Relaxed point defects in CuLaO2 (R-3m)

Each is one defect in a periodic cell, named by the atoms that it adds and removes. Nearby atoms may have rearranged, and its site needn't be the most stable one. Unless it was free, the lattice is the bulk crystal's, which may come from another functional.

One interstitial O atom (Cu3La3O7), relaxed in PBEsol with the lattice free:
13
Lattice="-0.1577 -2.382 5.5706 -5.3876 1.457 -10.8789 0.6741 2.84 -22.1043" pbc="T T T"
O -3.166 2.986 -23.807
O 0.498 2.591 -20.371
La -1.318 1.719 -18.985
Cu 0.389 0.478 -16.578
Cu -3.316 0.513 -16.451
O -3.309 0.422 -14.664
O -5.207 1.411 -12.689
O -0.623 -0.215 -11.011
La 0.231 0.232 -8.608
La -3.575 0.284 -8.184
O -1.585 -0.64 -7.222
Cu -1.635 -0.908 -5.444
O -1.942 -0.842 -3.679
